Relaxed structures from a DFT study of a Si dangling bond (backed by two O and one Si) near the interface of SiO2 on Si(110)

They can include metastable forms and reference structures, such as a clean host or a free molecule. Learned potentials proposed many of the starting structures, and made any amorphous part.

A reaction's end (FH6O73Si152, net moment 1 μB), relaxed in r2SCAN:
232
Lattice="10.8886 0 0 0 11.5491 0 -0.1241 0.8352 31.0585" pbc="T T T"
Si 1.522 4.093 0.539
Si 1.499 0.311 0.614
Si 7.925 2.152 0.623
Si 7.959 6.075 0.643
Si 2.864 6.042 0.683
Si 1.435 7.893 0.675
Si 2.723 9.863 0.704
Si 6.627 0.202 0.83
Si 2.905 2.195 0.767
Si 6.67 4.126 0.847
Si 8.07 9.92 0.811
Si 6.688 8.029 0.862
Si 9.502 2.191 2.428
Si 0.029 4.106 2.434
Si 9.52 6.032 2.449
Si 0.013 0.29 2.492
Si -0.006 7.95 2.552
Si 9.543 9.901 2.621
Si 4.071 6.033 2.698
Si 3.993 9.876 2.69
Si 5.345 0.241 2.759
Si 4.051 2.198 2.787
Si 5.399 4.11 2.78
Si 5.381 7.986 2.776
Si 8.185 2.185 4.445
Si 1.294 0.272 4.504
Si 1.288 4.116 4.472
Si 8.188 6.032 4.455
Si 1.299 7.954 4.529
Si 6.818 0.26 4.57
Si 2.637 2.196 4.617
Si 6.836 4.11 4.594
Si 2.654 6.034 4.556
Si 6.829 7.96 4.598
Si 2.636 9.887 4.577
Si 8.181 9.889 4.554
Si 9.501 2.185 6.412
Si 10.849 4.115 6.422
Si 9.497 6.039 6.424
Si 5.425 0.265 6.471
Si 10.855 0.263 6.453
Si 4.06 2.193 6.49
Si 5.434 4.112 6.486
Si 4.061 6.032 6.456
Si 5.426 7.958 6.489
Si 10.855 7.956 6.467
Si 4.058 9.887 6.465
Si 9.508 9.886 6.487
Si 8.137 2.187 8.345
Si 1.339 4.114 8.348
Si 1.347 0.261 8.373
Si 6.776 0.263 8.391
Si 2.702 2.19 8.403
Si 6.779 4.113 8.405
Si 2.708 6.034 8.38
Si 8.134 6.041 8.355
Si 1.35 7.96 8.38
Si 6.773 7.965 8.417
Si 2.711 9.887 8.399
Si 8.136 9.888 8.397
Si 4.06 2.188 10.324
Si 9.512 2.185 10.263
Si -0.028 4.115 10.269
Si 5.417 4.112 10.323
Si 4.067 6.042 10.305
Si 9.51 6.047 10.27
Si -0.014 7.964 10.305
Si 5.421 7.966 10.346
Si 4.063 9.889 10.332
Si 9.517 9.887 10.3
Si -0.018 11.809 10.297
Si 5.419 11.812 10.308
Si 2.684 2.189 12.23
Si 8.152 2.185 12.186
Si 1.336 4.124 12.195
Si 6.798 4.117 12.227
Si 2.703 6.044 12.22
Si 8.154 6.045 12.197
Si 1.338 7.97 12.241
Si 8.163 9.881 12.225
Si 1.331 11.809 12.236
Si 6.799 11.803 12.206
Si 6.789 7.973 12.268
Si 2.702 9.89 12.262
Si 4.083 2.181 14.118
Si 9.535 2.192 14.087
Si -0.012 4.118 14.12
Si 5.424 4.107 14.138
Si 4.099 6.056 14.114
Si 9.514 6.051 14.11
Si 5.426 11.816 14.113
Si -0.02 7.971 14.173
Si 5.419 7.986 14.201
Si 4.048 9.901 14.214
Si 9.502 9.885 14.177
Si -0.02 11.809 14.173
Si 8.221 2.209 16.013
Si 1.477 4.094 15.951
Si 2.742 6.049 16.014
Si 8.086 6.048 15.978
Si 8.052 9.896 16.038
Si 6.793 11.865 16.008
Si 2.796 2.155 16.069
Si 6.785 4.097 16.054
Si 1.342 7.962 16.107
Si 1.329 11.847 16.11
Si 6.697 7.972 16.194
Si 2.687 9.905 16.171
Si 0.187 4.176 17.847
Si 9.513 5.919 17.797
Si 9.522 9.958 17.813
Si 9.622 2.34 17.922
Si 10.72 7.939 17.932
Si 5.486 11.784 17.935
Si 4.148 2.171 18.016
Si 5.461 4.113 18.017
Si 4.027 5.978 17.967
Si -0.035 11.847 18.05
Si 4.016 9.981 18.147
Si 5.283 7.931 18.154
O 8.589 2.77 19.142
O 8.611 5.526 19.133
H 3.249 2.149 19.212
O 6.571 11.643 19.201
O 1 4.305 19.301
O 3.073 5.95 19.319
O 6.376 4.155 19.402
O 0.854 11.601 19.42
O 8.616 9.985 19.492
O 3.178 10.343 19.546
O 6.09 7.671 19.601
Si 7.961 4.154 19.713
H 8.983 9.264 20.063
Si 1.893 5.309 20.205
Si 0.401 7.927 20.175
Si 7.391 10.859 20.306
Si 1.808 10.68 20.351
O 1.141 9.244 20.721
O 0.995 6.55 20.766
F 9.796 8.076 20.831
Si 6.072 8.161 21.131
O 6.635 9.696 21.112
O 8.288 4.135 21.273
O 8.058 11.899 21.323
O 2.484 4.523 21.473
O 1.959 11.454 21.749
O 4.594 8.218 21.795
O 6.961 7.202 22.101
O 3.092 2.105 22.373
O 4.942 3.992 22.367
Si 3.347 3.695 22.533
Si 8.729 4.607 22.731
Si 7.686 0.847 22.831
O 6.596 2.025 22.807
O 9.183 6.168 22.806
Si 2.083 0.981 22.95
O 9.967 3.722 23.245
Si 8.093 7.273 23.282
O 0.703 1.688 23.419
Si 6.074 3.434 23.397
Si 4.42 8.337 23.407
O 8.394 8.873 23.436
O 9.03 1.279 23.576
O 7.367 4.386 23.605
O 7.001 11.167 23.584
O 3.179 9.28 23.776
Si 10.214 2.297 23.976
O 4.106 6.858 24.008
O 5.8 8.929 24.032
O 2.924 4.056 24.062
Si 7.21 9.709 24.209
O 2.68 11.779 24.258
O 0.765 10.093 24.618
H 0.328 9.246 24.732
O 5.334 3.288 24.839
O 7.82 6.857 24.843
Si 2.365 10.271 24.771
Si 3.881 3.8 25.357
Si 3.595 6.698 25.544
O 10.132 2.54 25.579
O 1.992 6.96 25.63
O 7.586 9.913 25.764
O 10.281 7.17 25.915
O 9.076 4.887 26.122
O 3.985 5.234 26.112
Si 8.805 6.482 26.082
H 6.7 0.706 26.292
O 3.247 2.674 26.305
O 2.842 10.021 26.302
O 4.357 7.852 26.366
Si 9.46 3.442 26.748
Si 0.799 7.027 26.719
Si 6.767 10.884 26.795
O 5.292 10.288 26.951
Si 4.059 9.28 27.073
O 8.118 2.799 27.398
O 8.127 7.041 27.431
O 1.358 1.294 27.574
Si 2.637 2.263 27.734
O 0.872 5.736 27.656
O 1.017 8.289 27.687
O 10.465 3.578 28.011
O 7.47 10.845 28.247
O 9.852 12.011 28.348
O 2.169 3.614 28.503
O 9.685 9.408 28.495
O 3.73 1.463 28.623
Si 0.79 4.452 28.614
O 3.851 8.899 28.632
O 7.361 4.947 28.694
O 5.914 2.828 28.838
Si 7.435 3.349 28.766
Si 7.403 6.546 28.784
Si 0.53 12.11 28.752
O 5.895 7.139 28.854
Si 0.358 9.166 28.859
O 1.108 10.603 28.918
Si 8.928 10.786 28.892
Si 4.752 7.989 29.635
Si 4.798 2.041 29.692
O 8.289 2.906 30.082
O 8.284 6.973 30.087
O 0.664 1.323 30.176
O 0.557 4.87 30.156
O 0.475 8.492 30.317
O 3.752 6.989 30.426
O 5.529 0.878 30.54
O 8.857 10.864 30.497
O 5.513 8.988 30.647
H 3.536 10.699 30.616
O 4.001 3.022 30.7
H 5.59 5.025 30.771

A reaction's end (FH6O73Si152, net moment 1 μB), relaxed in r2SCAN:
232
Lattice="10.8886 0 0 0 11.5491 0 -0.1241 0.8352 31.0585" pbc="T T T"
Si 1.519 4.098 0.533
Si 1.501 0.316 0.607
Si 7.927 2.159 0.626
Si 7.963 6.082 0.636
Si 2.865 6.045 0.68
Si 1.436 7.899 0.67
Si 2.725 9.868 0.698
Si 6.633 0.209 0.839
Si 2.903 2.201 0.766
Si 6.674 4.134 0.845
Si 8.073 9.926 0.807
Si 6.691 8.035 0.858
Si 9.507 2.199 2.427
Si 0.031 4.115 2.433
Si 9.522 6.039 2.445
Si 0.016 0.296 2.488
Si -0.002 7.957 2.548
Si 9.547 9.906 2.618
Si 4.071 6.041 2.697
Si 3.995 9.883 2.686
Si 5.346 0.249 2.762
Si 4.051 2.206 2.786
Si 5.4 4.118 2.777
Si 5.384 7.993 2.774
Si 8.188 2.193 4.442
Si 1.297 0.279 4.5
Si 1.291 4.125 4.47
Si 8.19 6.04 4.451
Si 1.302 7.962 4.524
Si 6.82 0.269 4.571
Si 2.638 2.204 4.615
Si 6.838 4.118 4.589
Si 2.657 6.042 4.555
Si 6.831 7.968 4.596
Si 2.64 9.895 4.574
Si 8.183 9.898 4.552
Si 10.858 0.271 6.447
Si 9.504 2.193 6.409
Si 10.852 4.124 6.419
Si 9.499 6.047 6.42
Si 5.428 0.274 6.471
Si 4.061 2.2 6.488
Si 5.436 4.119 6.481
Si 4.063 6.039 6.456
Si 5.429 7.966 6.488
Si 10.857 7.965 6.458
Si 4.06 9.895 6.463
Si 9.509 9.894 6.485
Si 8.142 2.195 8.343
Si 1.34 4.121 8.348
Si 1.348 0.268 8.369
Si 6.779 0.271 8.392
Si 2.703 2.197 8.4
Si 6.782 4.118 8.4
Si 2.709 6.042 8.381
Si 8.136 6.047 8.351
Si 1.35 7.967 8.368
Si 6.775 7.969 8.417
Si 2.711 9.893 8.396
Si 8.136 9.893 8.397
Si 4.058 2.194 10.321
Si 9.51 2.192 10.265
Si -0.023 4.124 10.273
Si 5.421 4.118 10.318
Si 4.066 6.044 10.309
Si 9.505 6.049 10.27
Si -0.012 7.968 10.289
Si 5.425 7.97 10.348
Si 4.065 9.892 10.331
Si 9.513 9.889 10.308
Si -0.017 11.815 10.294
Si 5.419 11.819 10.31
Si 2.686 2.192 12.231
Si 8.147 2.189 12.188
Si 1.339 4.128 12.202
Si 6.79 4.12 12.228
Si 2.709 6.048 12.228
Si 8.147 6.047 12.198
Si 1.347 7.972 12.215
Si 8.157 9.892 12.235
Si 1.341 11.805 12.227
Si 6.791 11.806 12.216
Si 6.787 7.977 12.278
Si 2.71 9.891 12.263
Si 4.079 2.177 14.122
Si 9.54 2.182 14.08
Si -0.018 4.119 14.123
Si 5.42 4.111 14.146
Si 4.086 6.065 14.146
Si 9.508 6.057 14.11
Si -0.018 7.973 14.127
Si 5.423 11.811 14.128
Si 5.427 7.989 14.222
Si 4.04 9.896 14.226
Si 9.5 9.883 14.172
Si -0.013 11.803 14.155
Si 8.226 2.184 16.001
Si 1.464 4.096 15.959
Si 6.833 4.087 16.023
Si 2.704 6.065 16.038
Si 8.103 6.059 15.993
Si 6.799 11.844 16.026
Si 2.781 2.155 16.065
Si 1.281 7.966 16.08
Si 8.091 9.892 16.079
Si 1.329 11.843 16.099
Si 6.702 7.976 16.223
Si 2.664 9.886 16.182
Si 9.521 5.928 17.83
Si 9.617 2.332 17.915
Si 0.177 4.172 17.862
Si 10.686 7.964 17.932
Si 4.155 2.171 17.99
Si 5.506 4.084 17.954
Si 4.055 5.923 17.953
Si 9.459 9.984 17.974
Si 5.474 11.773 17.957
Si -0.033 11.861 18.044
Si 5.242 7.918 18.191
Si 3.979 9.977 18.179
O 8.587 2.751 19.136
O 8.585 5.502 19.12
H 3.275 2.204 19.197
O 0.977 4.268 19.319
O 6.494 11.665 19.257
O 6.369 4.12 19.371
O 3.25 5.609 19.353
O 8.608 10.053 19.432
O 0.879 11.72 19.411
O 6.058 7.644 19.616
O 3.189 10.46 19.571
Si 7.95 4.133 19.709
Si 1.269 7.969 19.732
Si 1.949 5.212 20.211
Si 7.432 10.841 20.263
H 9.12 8.821 20.36
Si 1.79 10.764 20.353
O 1.207 6.602 20.628
O 1.089 9.319 20.632
F 9.373 8.015 20.794
Si 6.079 8.172 21.139
O 6.657 9.689 21.088
O 8.27 4.121 21.268
O 8.062 11.896 21.305
O 2.395 4.444 21.543
O 4.588 8.248 21.792
O 1.908 11.477 21.781
O 6.913 7.196 22.14
O 3.118 2.071 22.448
O 4.915 3.994 22.379
Si 3.331 3.668 22.58
Si 8.712 4.613 22.723
Si 7.68 0.847 22.799
O 6.592 2.032 22.782
O 9.172 6.168 22.794
Si 2.065 0.978 22.999
O 9.948 3.73 23.248
Si 8.095 7.286 23.266
Si 6.067 3.431 23.389
Si 4.414 8.345 23.404
O 8.378 8.886 23.441
O 0.698 1.712 23.451
O 9.019 1.284 23.562
O 7.351 4.393 23.597
O 6.99 11.182 23.576
O 3.151 9.262 23.776
Si 10.191 2.304 23.976
O 4.118 6.863 24.011
O 5.775 8.959 24.043
O 2.921 4.051 24.107
Si 7.196 9.725 24.203
O 2.638 11.755 24.303
H 0.339 9.172 24.532
O 0.739 10.035 24.658
O 5.343 3.276 24.841
O 7.832 6.865 24.835
Si 2.337 10.236 24.784
Si 3.903 3.8 25.38
Si 3.616 6.698 25.549
O 10.109 2.537 25.583
O 2.013 6.958 25.644
O 7.566 9.932 25.763
O 10.293 7.155 25.914
O 9.063 4.887 26.129
O 4.017 5.239 26.125
Si 8.809 6.485 26.071
H 6.673 0.723 26.301
O 3.28 2.676 26.341
O 2.831 9.997 26.313
O 4.378 7.851 26.376
Si 9.449 3.443 26.749
Si 0.808 7.024 26.718
Si 6.751 10.899 26.795
O 5.278 10.3 26.977
Si 4.059 9.275 27.078
O 8.111 2.799 27.407
O 8.134 7.042 27.428
O 1.364 1.292 27.576
O 0.883 5.73 27.657
O 1.012 8.278 27.702
Si 2.641 2.261 27.751
O 10.459 3.578 28.012
O 7.465 10.861 28.246
O 9.853 12.016 28.345
O 2.162 3.605 28.524
O 9.677 9.412 28.498
Si 0.785 4.45 28.613
O 3.845 8.89 28.638
O 3.721 1.457 28.653
O 7.362 4.952 28.708
Si 0.529 12.109 28.749
O 5.911 2.833 28.849
Si 7.433 3.353 28.77
Si 7.411 6.551 28.779
O 5.904 7.144 28.862
Si 0.35 9.166 28.858
O 1.103 10.601 28.923
Si 8.923 10.794 28.885
Si 4.755 7.989 29.636
Si 4.799 2.044 29.704
O 8.287 2.908 30.088
O 8.293 6.979 30.085
O 0.661 1.322 30.176
O 0.548 4.874 30.157
O 0.463 8.5 30.324
O 3.763 6.984 30.435
O 8.854 10.877 30.494
O 5.531 0.882 30.555
H 3.541 10.703 30.614
O 4.011 3.031 30.715
O 5.509 8.992 30.652
H 5.591 5.029 30.771

A reaction's end (FH6O73Si152, net moment 1 μB), relaxed in r2SCAN:
232
Lattice="10.8886 0 0 0 11.5491 0 -0.1241 0.8352 31.0585" pbc="T T T"
Si 1.526 4.103 0.53
Si 1.501 0.317 0.61
Si 7.928 2.158 0.622
Si 7.962 6.082 0.634
Si 2.87 6.05 0.678
Si 1.438 7.9 0.671
Si 2.726 9.87 0.699
Si 6.631 0.207 0.831
Si 2.907 2.202 0.759
Si 6.675 4.133 0.843
Si 8.073 9.925 0.807
Si 6.69 8.035 0.855
Si 9.507 2.2 2.426
Si 0.033 4.116 2.429
Si 9.524 6.04 2.443
Si 0.017 0.298 2.49
Si -0.001 7.958 2.55
Si 9.547 9.908 2.618
Si 4.075 6.042 2.695
Si 3.996 9.884 2.687
Si 5.349 0.25 2.76
Si 4.054 2.207 2.781
Si 5.403 4.119 2.777
Si 5.386 7.994 2.772
Si 8.19 2.195 4.443
Si 1.299 0.281 4.501
Si 1.292 4.126 4.468
Si 8.193 6.041 4.45
Si 1.304 7.963 4.527
Si 6.822 0.271 4.571
Si 2.641 2.205 4.612
Si 6.84 4.12 4.591
Si 2.659 6.043 4.553
Si 6.834 7.97 4.594
Si 2.641 9.897 4.575
Si 8.185 9.9 4.552
Si 10.861 0.274 6.448
Si 9.505 2.195 6.412
Si 10.855 4.125 6.419
Si 9.502 6.049 6.42
Si 5.431 0.276 6.473
Si 4.063 2.202 6.485
Si 5.439 4.122 6.483
Si 4.064 6.041 6.455
Si 5.431 7.968 6.486
Si 10.861 7.967 6.466
Si 4.062 9.897 6.464
Si 9.512 9.896 6.484
Si 8.142 2.197 8.347
Si 1.343 4.123 8.347
Si 1.351 0.271 8.369
Si 6.78 0.272 8.398
Si 2.708 2.2 8.399
Si 6.784 4.122 8.404
Si 2.712 6.044 8.381
Si 8.139 6.05 8.351
Si 1.353 7.969 8.382
Si 6.776 7.971 8.416
Si 2.714 9.896 8.399
Si 8.138 9.895 8.394
Si 4.063 2.197 10.319
Si 9.512 2.195 10.268
Si -0.02 4.126 10.272
Si 5.424 4.122 10.324
Si 4.066 6.048 10.311
Si 9.51 6.053 10.268
Si -0.008 7.972 10.31
Si 5.426 7.973 10.347
Si 4.064 9.895 10.337
Si 9.516 9.892 10.302
Si -0.015 11.818 10.293
Si 5.423 11.82 10.32
Si 2.688 2.196 12.224
Si 8.15 2.192 12.193
Si 1.34 4.13 12.2
Si 6.796 4.125 12.233
Si 2.707 6.052 12.23
Si 8.153 6.053 12.194
Si 8.164 9.893 12.226
Si 1.339 11.813 12.229
Si 6.797 11.809 12.229
Si 1.343 7.974 12.254
Si 6.791 7.98 12.274
Si 2.708 9.896 12.271
Si 4.084 2.181 14.111
Si 9.528 2.192 14.096
Si -0.018 4.121 14.121
Si 5.42 4.112 14.146
Si 4.088 6.066 14.14
Si 9.508 6.053 14.11
Si 5.429 11.819 14.145
Si -0.016 7.973 14.186
Si 5.432 7.989 14.219
Si 4.049 9.898 14.225
Si 9.507 9.892 14.158
Si -0.015 11.814 14.157
Si 2.784 2.164 16.046
Si 8.218 2.202 16.028
Si 1.466 4.097 15.951
Si 8.08 6.041 15.972
Si 2.713 6.064 16.037
Si 8.088 9.912 16.037
Si 6.782 4.091 16.059
Si 1.347 11.849 16.086
Si 6.793 11.86 16.06
Si 1.289 7.964 16.158
Si 6.727 7.985 16.206
Si 2.674 9.889 16.179
Si 9.499 5.847 17.788
Si 9.637 2.311 17.936
Si 0.197 4.145 17.862
Si 9.418 10.053 17.935
Si 4.112 2.178 17.999
Si 5.449 4.102 18.018
Si 4.026 5.986 17.979
Si 10.529 7.962 18.029
Si 0 11.848 18.023
Si 5.463 11.807 18.003
Si 5.297 7.932 18.165
Si 4.015 9.976 18.154
H 8.953 7.841 18.393
O 8.602 5.432 19.11
H 3.2 2.181 19.183
O 8.595 2.698 19.159
O 1.012 4.312 19.3
O 3.072 5.965 19.323
O 8.55 10.229 19.321
O 6.367 4.085 19.398
O 0.895 11.614 19.386
O 6.386 11.741 19.366
O 6.097 7.651 19.596
O 3.18 10.318 19.551
Si 7.951 4.08 19.724
Si 1.885 5.335 20.212
Si 0.269 7.935 20.268
Si 1.8 10.664 20.339
Si 7.426 10.889 20.264
O 1.118 9.238 20.678
O 0.975 6.562 20.756
F 9.784 8.059 21.059
Si 6.133 8.182 21.119
O 6.695 9.698 21.079
O 8.272 4.097 21.281
O 8.07 11.915 21.33
O 2.481 4.545 21.475
O 1.948 11.437 21.739
O 4.649 8.23 21.788
O 6.995 7.199 22.092
O 3.049 2.109 22.352
O 4.928 3.971 22.37
Si 3.33 3.692 22.528
Si 8.716 4.574 22.742
Si 7.674 0.824 22.829
O 6.573 1.997 22.822
O 9.189 6.124 22.826
Si 2.067 0.966 22.938
O 9.954 3.684 23.247
Si 8.121 7.263 23.274
O 0.679 1.647 23.422
Si 6.06 3.408 23.401
Si 4.454 8.331 23.394
O 8.424 8.858 23.466
O 8.996 1.259 23.622
O 7.353 4.359 23.612
O 6.992 11.14 23.583
O 3.213 9.278 23.762
Si 10.197 2.264 23.985
O 4.112 6.855 23.995
O 2.908 4.046 24.06
O 5.825 8.898 24.055
Si 7.231 9.692 24.216
O 2.687 11.775 24.243
H 0.362 9.21 24.606
O 0.786 10.07 24.595
Si 2.384 10.262 24.748
O 5.318 3.277 24.844
O 7.826 6.84 24.836
Si 3.868 3.799 25.353
Si 3.598 6.7 25.529
O 10.144 2.527 25.591
O 1.996 6.974 25.618
O 7.601 9.914 25.774
O 10.286 7.161 25.913
O 9.082 4.878 26.125
O 3.972 5.234 26.104
Si 8.809 6.473 26.071
H 6.702 0.708 26.294
O 3.234 2.679 26.311
O 2.85 10.018 26.287
O 4.361 7.844 26.366
Si 9.468 3.435 26.748
Si 0.805 7.028 26.709
Si 6.772 10.884 26.79
O 5.298 10.285 26.951
Si 4.065 9.277 27.059
O 8.126 2.796 27.403
O 8.134 7.032 27.426
O 1.359 1.292 27.582
O 0.893 5.732 27.644
Si 2.636 2.264 27.739
O 1.016 8.283 27.692
O 10.468 3.581 28.017
O 7.466 10.849 28.252
O 9.852 12.01 28.349
O 2.17 3.608 28.521
O 9.682 9.406 28.5
O 3.732 1.465 28.627
Si 0.796 4.457 28.609
O 3.854 8.902 28.623
O 7.363 4.947 28.707
O 5.922 2.826 28.844
Si 7.443 3.349 28.766
Si 7.409 6.546 28.778
Si 0.528 12.107 28.753
O 5.903 7.143 28.857
Si 0.356 9.164 28.856
O 1.105 10.6 28.925
Si 8.926 10.786 28.889
Si 4.755 7.996 29.626
Si 4.802 2.042 29.691
O 8.295 2.908 30.086
O 8.29 6.978 30.083
O 0.659 1.32 30.18
O 0.56 4.887 30.151
O 0.472 8.494 30.32
O 3.758 6.997 30.425
O 5.528 0.88 30.548
O 8.861 10.868 30.498
O 5.512 8.995 30.645
H 3.541 10.705 30.614
O 4.01 3.026 30.703
H 5.588 5.03 30.773

A reaction's end (FH6O73Si152, net moment 1 μB), relaxed in r2SCAN:
232
Lattice="10.8886 0 0 0 11.5491 0 -0.1241 0.8352 31.0585" pbc="T T T"
Si 1.545 4.127 0.543
Si 1.518 0.343 0.624
Si 7.952 2.188 0.625
Si 7.991 6.109 0.641
Si 2.895 6.075 0.685
Si 1.466 7.924 0.696
Si 2.749 9.898 0.714
Si 6.658 0.237 0.833
Si 2.925 2.226 0.77
Si 6.698 4.163 0.847
Si 8.095 9.948 0.827
Si 6.716 8.06 0.873
Si 9.527 2.232 2.432
Si 0.054 4.146 2.439
Si 0.036 0.33 2.499
Si 9.546 6.07 2.453
Si 0.017 7.989 2.562
Si 9.569 9.941 2.633
Si 4.098 6.066 2.7
Si 4.02 9.915 2.698
Si 5.374 0.279 2.761
Si 4.077 2.235 2.788
Si 5.428 4.146 2.783
Si 5.405 8.02 2.781
Si 8.206 2.223 4.448
Si 1.318 0.312 4.51
Si 1.311 4.154 4.478
Si 8.208 6.069 4.458
Si 1.322 7.992 4.539
Si 6.838 0.3 4.58
Si 2.661 2.234 4.617
Si 6.859 4.147 4.602
Si 2.676 6.071 4.557
Si 6.85 7.997 4.604
Si 2.658 9.926 4.582
Si 8.199 9.928 4.561
Si 9.517 2.22 6.417
Si -0.024 4.147 6.424
Si 9.515 6.073 6.428
Si -0.019 0.296 6.453
Si 5.437 0.295 6.481
Si 4.074 2.225 6.496
Si 5.447 4.142 6.488
Si 4.074 6.063 6.462
Si -0.019 7.99 6.473
Si 5.437 7.987 6.491
Si 4.072 9.919 6.475
Si 9.523 9.921 6.494
Si 8.143 2.21 8.345
Si 1.353 0.286 8.377
Si 6.783 0.287 8.406
Si 2.708 2.212 8.402
Si 1.346 4.137 8.355
Si 6.788 4.138 8.409
Si 2.712 6.057 8.381
Si 8.141 6.064 8.354
Si 1.356 7.985 8.392
Si 6.78 7.987 8.419
Si 2.714 9.909 8.4
Si 8.14 9.909 8.395
Si 4.057 2.204 10.326
Si 9.505 2.201 10.268
Si -0.033 4.129 10.269
Si 5.414 4.126 10.321
Si 4.062 6.055 10.31
Si 9.506 6.06 10.275
Si -0.019 7.976 10.314
Si 5.415 7.978 10.338
Si 4.058 9.903 10.337
Si 9.51 9.899 10.306
Si -0.027 11.823 10.289
Si 5.412 11.825 10.319
Si 2.673 2.189 12.222
Si 8.133 2.187 12.183
Si 1.323 4.126 12.199
Si 6.78 4.121 12.233
Si 2.688 6.044 12.219
Si 8.137 6.046 12.194
Si 8.145 9.886 12.221
Si 1.323 11.811 12.225
Si 6.779 11.807 12.232
Si 1.325 7.969 12.26
Si 6.774 7.976 12.265
Si 2.689 9.889 12.261
Si 4.057 2.167 14.118
Si 9.507 2.178 14.083
Si -0.044 4.107 14.115
Si 5.392 4.096 14.14
Si 4.061 6.048 14.13
Si 9.483 6.038 14.118
Si -0.043 11.796 14.148
Si 5.402 11.803 14.149
Si -0.046 7.956 14.189
Si 5.394 7.972 14.19
Si 4.023 9.885 14.216
Si 9.483 9.875 14.155
Si 2.747 2.142 16.05
Si 8.193 2.184 16.011
Si 1.429 4.082 15.956
Si 2.688 6.041 16.028
Si 8.051 6.022 15.983
Si 8.053 9.884 16.027
Si 6.752 4.071 16.054
Si 1.308 11.826 16.082
Si 6.769 11.84 16.063
Si 1.272 7.944 16.164
Si 6.687 7.962 16.166
Si 2.645 9.872 16.159
Si 9.462 5.898 17.817
Si 9.613 2.3 17.911
Si 0.149 4.166 17.86
Si 9.395 9.965 17.916
Si 4.077 2.155 18
Si 5.409 4.082 18.002
Si 3.996 5.969 17.968
Si 10.614 7.942 18.002
Si -0.052 11.802 18.009
Si 5.429 11.782 17.992
Si 5.268 7.917 18.113
Si 3.981 9.955 18.126
O 8.552 2.699 19.127
O 8.562 5.462 19.149
H 3.178 2.152 19.196
O 0.97 4.317 19.312
O 3.05 5.965 19.33
O 8.508 10.129 19.316
O 6.325 4.088 19.395
O 0.845 11.577 19.387
O 6.333 11.677 19.39
O 3.149 10.275 19.542
O 6.11 7.67 19.554
Si 7.911 4.078 19.686
Si 1.861 5.331 20.206
Si 0.3 7.936 20.249
Si 7.411 10.845 20.233
Si 1.781 10.653 20.325
O 1.098 9.244 20.749
O 0.961 6.557 20.789
F 9.79 8.082 21.068
Si 6.133 8.157 21.07
O 6.762 9.649 21.145
O 8.223 4.04 21.259
O 8.086 11.862 21.312
O 2.47 4.545 21.477
O 1.957 11.446 21.719
O 4.666 8.186 21.77
O 7.014 7.17 22.06
O 3.058 2.114 22.36
O 4.933 3.968 22.361
Si 3.328 3.7 22.519
H 8.816 9.249 22.547
Si 8.712 4.492 22.696
Si 7.692 0.822 22.791
O 6.606 1.998 22.822
O 9.215 6.045 22.788
Si 2.082 0.959 22.921
O 9.941 3.607 23.203
Si 8.116 7.121 23.224
O 0.692 1.61 23.442
Si 6.059 3.408 23.391
Si 4.461 8.284 23.369
O 8.485 8.843 23.371
O 6.994 11.114 23.531
O 9.016 1.184 23.617
O 7.353 4.374 23.6
O 3.287 9.288 23.761
Si 10.203 2.217 23.987
O 4.123 6.826 23.989
O 5.886 8.807 24.01
O 2.924 4.056 24.059
Si 7.176 9.709 24.22
O 2.711 11.76 24.218
O 0.832 10.011 24.572
Si 2.425 10.257 24.742
O 5.329 3.264 24.835
O 7.902 6.942 24.814
H 0.431 9.203 24.899
Si 3.878 3.788 25.351
Si 3.621 6.686 25.535
O 10.119 2.529 25.577
O 2.023 6.97 25.626
O 7.673 9.882 25.724
O 10.326 7.2 25.923
O 9.102 4.909 26.086
O 4.003 5.224 26.104
Si 8.857 6.505 26.087
O 3.241 2.669 26.3
O 4.397 7.843 26.34
O 2.89 10.02 26.276
H 6.827 12.23 26.266
Si 9.469 3.458 26.739
Si 0.846 7.042 26.733
O 5.36 10.272 26.831
Si 6.843 10.862 26.778
Si 4.115 9.281 27.038
O 8.125 2.831 27.388
O 8.141 7.065 27.408
O 1.366 1.305 27.581
Si 2.648 2.269 27.741
O 0.901 5.749 27.659
O 1.072 8.309 27.688
O 10.48 3.607 27.992
O 7.509 10.783 28.233
O 9.867 12.005 28.35
O 2.183 3.625 28.499
O 9.733 9.401 28.493
O 3.754 1.48 28.62
Si 0.807 4.465 28.621
O 3.926 8.951 28.602
O 7.387 4.979 28.669
O 5.924 2.864 28.826
Si 7.447 3.381 28.765
Si 7.427 6.575 28.782
O 5.922 7.172 28.84
Si 0.544 12.123 28.765
Si 0.407 9.177 28.871
O 1.138 10.62 28.919
Si 8.965 10.768 28.905
Si 4.79 8.029 29.635
Si 4.818 2.071 29.693
O 8.306 2.941 30.073
O 8.312 7.006 30.074
O 0.673 1.341 30.181
O 0.573 4.889 30.156
O 0.52 8.505 30.324
O 3.765 7.046 30.408
O 5.565 0.913 30.532
O 8.877 10.859 30.5
O 5.556 9.024 30.64
H 3.556 10.731 30.619
O 4.016 3.051 30.692
H 5.62 5.061 30.766
